Relaxed crystal structures

NaLaCo4P4 (P4/mmm), relaxed in r2SCAN:
{"group": "P4/mmm", "cell": {"a": 3.775, "c": 10.278}, "sites": [["Na", "1a", 0, 0, 0], ["La", "1d", 0.5, 0.5, 0.5], ["Co", "4i", 0, 0.5, 0.2279], ["P", "2g", 0, 0, 0.3368], ["P", "2h", 0.5, 0.5, 0.1178]]}

LaCoSb2 (P4/nmm), relaxed in r2SCAN:
{"group": "P4/nmm", "origin": 2, "cell": {"a": 4.427, "c": 10.082}, "sites": [["La", "2c", 0.25, 0.25, 0.261], ["Co", "2b", 0.75, 0.25, 0.5], ["Sb", "2a", 0.75, 0.25, 0], ["Sb", "2c", 0.25, 0.25, 0.6252]]}

LaCoSb2 (P4/nmm), relaxed in PBE:
{"group": "P4/nmm", "origin": 2, "cell": {"a": 4.422, "c": 10.065}, "sites": [["La", "2c", 0.25, 0.25, 0.2589], ["Co", "2b", 0.75, 0.25, 0.5], ["Sb", "2a", 0.75, 0.25, 0], ["Sb", "2c", 0.25, 0.25, 0.6279]]}

LaCoGe (P4/nmm), relaxed in r2SCAN:
{"group": "P4/nmm", "origin": 2, "cell": {"a": 4.319, "c": 6.805}, "sites": [["La", "2c", 0.25, 0.25, 0.6962], ["Co", "2a", 0.75, 0.25, 0], ["Ge", "2c", 0.25, 0.25, 0.1808]]}

LaCoGe2 (Cmcm), relaxed in r2SCAN:
{"group": "Cmcm", "cell": {"a": 4.314, "b": 16.77, "c": 4.245}, "sites": [["La", "4c", 0, 0.1093, 0.25], ["Co", "4c", 0, 0.317, 0.25], ["Ge", "4c", 0, 0.4544, 0.25], ["Ge", "4c", 0, 0.7498, 0.25]]}

La2CoAgSb4 (P4/nmm), relaxed in r2SCAN:
{"group": "P4/nmm", "origin": 2, "cell": {"a": 4.419, "c": 21.125}, "sites": [["Co", "2a", 0.75, 0.25, 0], ["Ag", "2b", 0.75, 0.25, 0.5], ["Sb", "4f", 0.75, 0.25, 0.2391], ["Sb", "2c", 0.25, 0.25, 0.0597], ["La", "2c", 0.25, 0.25, 0.8852], ["La", "2c", 0.25, 0.25, 0.3636], ["Sb", "2c", 0.25, 0.25, 0.5877]]}

La3CoSb4Te2 (P4/nmm), relaxed in r2SCAN:
{"group": "P4/nmm", "origin": 2, "cell": {"a": 4.416, "c": 29.59}, "sites": [["Co", "2a", 0.75, 0.25, 0], ["Sb", "2b", 0.75, 0.25, 0.5], ["Sb", "4f", 0.75, 0.25, 0.1713], ["Sb", "2c", 0.25, 0.25, 0.0426], ["La", "2c", 0.25, 0.25, 0.9181], ["La", "2c", 0.25, 0.25, 0.2628], ["La", "2c", 0.25, 0.25, 0.5916], ["Te", "2c", 0.25, 0.25, 0.7066], ["Te", "2c", 0.25, 0.25, 0.3772]]}

La2Co3 (Cmce), relaxed in r2SCAN:
{"group": "Cmce", "cell": {"a": 4.804, "b": 10.465, "c": 7.946}, "sites": [["La", "8f", 0, 0.1569, 0.4118], ["Co", "4a", 0, 0, 0], ["Co", "8e", 0.25, 0.4317, 0.25]]}

Ba8LaCo (P-3m1), relaxed in r2SCAN:
{"group": "P-3m1", "cell": {"a": 4.414, "c": 66.901}, "sites": [["Co", "2d", "1/3", "2/3", 0.001], ["La", "2c", 0, 0, 0.0267], ["Ba", "2d", "1/3", "2/3", 0.0791], ["Ba", "2d", "1/3", "2/3", 0.8645], ["Ba", "2c", 0, 0, 0.1923], ["Ba", "2d", "1/3", "2/3", 0.2487], ["Ba", "2d", "1/3", "2/3", 0.6953], ["Ba", "2c", 0, 0, 0.3611], ["Ba", "2d", "1/3", "2/3", 0.4182], ["Ba", "2d", "1/3", "2/3", 0.527]]}

K8LaCo (P-3m1), relaxed in r2SCAN:
{"group": "P-3m1", "cell": {"a": 4.406, "c": 71.518}, "sites": [["Co", "2d", "1/3", "2/3", 0.0001], ["La", "2c", 0, 0, 0.0246], ["K", "2d", "1/3", "2/3", 0.0782], ["K", "2d", "1/3", "2/3", 0.8651], ["K", "2c", 0, 0, 0.191], ["K", "2d", "1/3", "2/3", 0.2472], ["K", "2d", "1/3", "2/3", 0.6967], ["K", "2c", 0, 0, 0.3595], ["K", "2d", "1/3", "2/3", 0.4157], ["K", "2d", "1/3", "2/3", 0.5281]]}

La9Co (P-3m1), relaxed in r2SCAN:
{"group": "P-3m1", "cell": {"a": 3.867, "c": 56.418}, "sites": [["Co", "2d", "1/3", "2/3", 0.0009], ["La", "2c", 0, 0, 0.0376], ["La", "2d", "1/3", "2/3", 0.0936], ["La", "2d", "1/3", "2/3", 0.8522], ["La", "2c", 0, 0, 0.2021], ["La", "2d", "1/3", "2/3", 0.2566], ["La", "2d", "1/3", "2/3", 0.6891], ["La", "2c", 0, 0, 0.3654], ["La", "2d", "1/3", "2/3", 0.4193], ["La", "2d", "1/3", "2/3", 0.527]]}

La3Co (Pnma), relaxed in r2SCAN:
{"group": "Pnma", "cell": {"a": 7.027, "b": 10.035, "c": 6.792}, "sites": [["La", "4c", 0.0777, 0.25, 0.8709], ["La", "8d", 0.145, 0.0679, 0.3281], ["Co", "4c", 0.8659, 0.25, 0.4529]]}

La3CoSb4Te2 (P21/m), relaxed in r2SCAN:
{"group": "P2_1/m", "cell": {"a": 4.427, "b": 4.422, "c": 29.532, "beta": 89.81}, "sites": [["Co", "2e", 0.75, 0.25, 0], ["Sb", "2e", 0.7754, 0.25, 0.5006], ["Sb", "2e", 0.7461, 0.25, 0.1711], ["Sb", "2e", 0.7538, 0.25, 0.8289], ["Sb", "2e", 0.249, 0.25, 0.0426], ["La", "2e", 0.2518, 0.25, 0.9177], ["La", "2e", 0.2443, 0.25, 0.2627], ["La", "2e", 0.2608, 0.25, 0.5917], ["Te", "2e", 0.2567, 0.25, 0.7069], ["Te", "2e", 0.2415, 0.25, 0.3771]]}
